Relaxed surfaces of InSbO4 (P21/c)

Miller indices refer to the conventional cell with roughly a = 6.5 Å, b = 4.8 Å, c = 5.8 Å, beta = 124.2°. A slab's termination, or an adsorbate's site, needn't be the most stable one. Unless it was free, the lattice is the bulk crystal's, which may come from another functional.

A (011) slab (8 In, 32 O and 8 Sb atoms), relaxed in r2SCAN+rVV10:
48
Lattice="6.5173 0 0 3.2123 6.7816 0 0 0 27.2363" pbc="T T F"
O 6.308 6.573 7.199
O 0.153 0.212 7.295
In 4.863 0.054 8.287
Sb 1.665 0.044 8.448
O 4.749 2.264 8.362
O 8.29 4.645 8.361
O 1.759 2.132 8.472
In 6.517 3.464 8.685
O 4.72 4.753 8.656
Sb 3.236 3.43 8.767
O 3.177 0.057 9.768
O 0.144 0.154 9.883
O 3.175 3.35 10.69
O 6.659 3.572 10.765
Sb 0.05 0.106 11.844
In 3.315 0.109 11.84
O 5.066 1.372 11.843
O 8.286 5.497 11.846
O 1.543 1.487 12.045
Sb 8.158 3.495 12.04
O 4.772 5.64 12.014
In 4.926 3.503 12.092
O 3.153 3.443 13.259
O 6.675 3.618 13.362
O 6.453 0.043 13.874
O 3.457 0.218 13.977
In 1.684 0.158 15.144
Sb 4.969 0.165 15.197
O 5.067 2.174 15.191
O 5.05 4.803 15.223
O 1.544 2.289 15.393
In 3.295 3.551 15.396
Sb 6.56 3.555 15.392
O 8.054 4.946 15.39
O 6.468 0.088 16.472
O 3.435 0.311 16.546
O 6.466 3.507 17.353
O 3.433 3.604 17.468
Sb 3.374 0.231 18.469
In 0.093 0.197 18.551
O 5.102 5.689 18.58
O 4.851 1.529 18.764
Sb 4.945 3.617 18.789
O 1.861 1.397 18.874
In 1.747 3.607 18.95
O 8.049 5.797 18.875
O 6.457 3.449 19.941
O 3.514 3.87 20.037

A (001) slab (6 In, 24 O and 6 Sb atoms), relaxed in r2SCAN+rVV10:
36
Lattice="4.8334 0 0 0 6.5173 0 0 0 28.1057" pbc="T T F"
O 0.57 1.428 7.15
O 0.885 5.009 7.278
In 0.135 3.228 8.134
Sb 0.093 6.46 8.263
O 3.833 4.958 8.986
O 3.773 1.447 9.094
O 1.6 3.051 9.639
O 1.367 0.061 9.748
Sb 2.46 1.559 10.571
In 2.453 4.806 10.565
O 3.484 3.06 11.446
O 3.282 0.04 11.49
O 0.844 4.672 11.946
O 1.081 1.67 12.027
Sb 0.04 3.165 12.891
In 0.038 6.424 12.891
O 4.051 1.66 13.821
O 3.842 4.66 13.771
O 1.426 3.278 14.334
O 1.635 6.278 14.285
In 2.454 1.514 15.214
Sb 2.457 4.773 15.215
O 3.498 6.269 16.078
O 3.261 3.266 16.16
O 0.865 1.381 16.616
O 1.068 4.878 16.66
In 0.036 3.133 17.541
Sb 0.043 6.379 17.534
O 3.784 1.36 18.357
O 4.016 4.887 18.466
O 1.357 6.491 19.012
O 1.417 2.98 19.12
Sb 2.51 1.478 19.842
In 2.551 4.71 19.972
O 3.302 2.929 20.828
O 2.987 6.511 20.956

A (010) slab (6 In, 24 O and 6 Sb atoms), relaxed in r2SCAN+rVV10:
36
Lattice="5.7401 0 0 2.0927 5.4012 0 0 0 28.5031" pbc="T T F"
O 5.324 3.513 7.245
O 1.335 1.102 7.325
Sb 6.672 2.683 8.333
In 4.884 5.313 8.262
O 6.809 4.518 9.078
O 2.681 2.009 9.261
O 5.497 1.935 9.71
O 3.868 4.488 9.924
Sb 3.881 2.684 10.692
In 7.804 5.371 10.726
O 3.957 0.915 11.518
O 2.296 3.412 11.711
O 5.174 3.416 12.052
O 1.09 0.906 12.259
Sb 6.752 2.678 13.072
In 4.936 5.379 13.064
O 6.686 4.451 13.885
O 2.597 1.938 14.083
O 5.467 1.938 14.42
O 3.816 4.451 14.618
Sb 3.882 2.678 15.431
In 7.806 5.379 15.439
O 3.96 0.906 16.244
O 2.304 3.416 16.451
O 5.166 3.412 16.792
O 1.087 0.915 16.985
Sb 6.751 2.684 17.811
In 4.934 5.371 17.777
O 6.738 4.488 18.579
O 2.627 1.935 18.793
O 5.551 2.009 19.242
O 3.939 4.518 19.425
Sb 3.802 2.683 20.17
In 7.754 5.313 20.241
O 4.205 1.102 21.178
O 2.454 3.513 21.258

A (011) slab (12 In, 48 O and 12 Sb atoms), relaxed in r2SCAN+rVV10 with the first 24 atoms held:
72
Lattice="6.5173 0 0 3.2123 6.7816 0 0 0 34.0171" pbc="T T F"
O 6.467 0.044 13.951
O 3.44 0.225 14.061
O 5.054 2.189 15.217
O 5.046 4.804 15.23
In 1.699 0.162 15.313
Sb 4.958 0.162 15.313
In 3.305 3.553 15.313
Sb 6.564 3.553 15.313
O 1.564 2.302 15.396
O 8.074 4.917 15.41
O 6.475 0.099 16.565
O 3.448 0.28 16.676
O 6.467 3.489 17.341
O 3.44 3.67 17.452
O 1.834 1.467 18.621
O 5.054 5.633 18.608
Sb 3.351 0.216 18.704
In 6.61 0.216 18.704
Sb 4.958 3.607 18.704
In 8.216 3.607 18.704
O 4.861 1.58 18.8
O 8.081 5.747 18.787
O 6.475 3.544 19.956
O 3.448 3.725 20.066
O 6.308 6.551 7.269
O 0.153 0.215 7.356
O 4.749 2.275 8.333
O 8.293 4.647 8.338
In 4.864 0.06 8.355
Sb 1.662 0.048 8.514
O 1.758 2.134 8.476
In 6.518 3.477 8.65
Sb 3.235 3.433 8.746
O 4.718 4.756 8.693
O 3.176 0.087 9.834
O 0.136 0.15 9.946
O 3.17 3.355 10.667
O 6.665 3.574 10.733
In 3.31 0.121 11.922
Sb 6.565 0.106 11.921
O 5.065 1.376 11.896
O 8.278 5.498 11.881
In 4.925 3.511 12.033
Sb 8.16 3.496 12.007
O 4.775 5.64 12.044
O 1.537 1.497 12.064
O 3.16 3.436 13.214
O 6.668 3.624 13.325
O 3.247 0.145 20.692
O 0.237 0.333 20.803
Sb 1.755 0.273 22.011
In 4.99 0.258 21.984
O 1.86 2.272 21.953
O 8.353 4.91 21.974
O 4.85 2.393 22.121
In 6.605 3.648 22.095
Sb 3.35 3.662 22.096
O 4.849 5.053 22.136
O 3.25 0.194 23.284
O 0.228 0.414 23.35
O 3.262 3.618 24.071
O 6.739 3.682 24.183
Sb 0.163 0.336 25.271
O 8.409 5.795 25.324
In 3.397 0.291 25.368
O 1.639 1.634 25.541
Sb 8.253 3.72 25.503
O 5.166 1.494 25.684
In 5.051 3.709 25.662
O 4.834 5.903 25.679
O 3.245 3.554 26.661
O 6.819 4 26.748
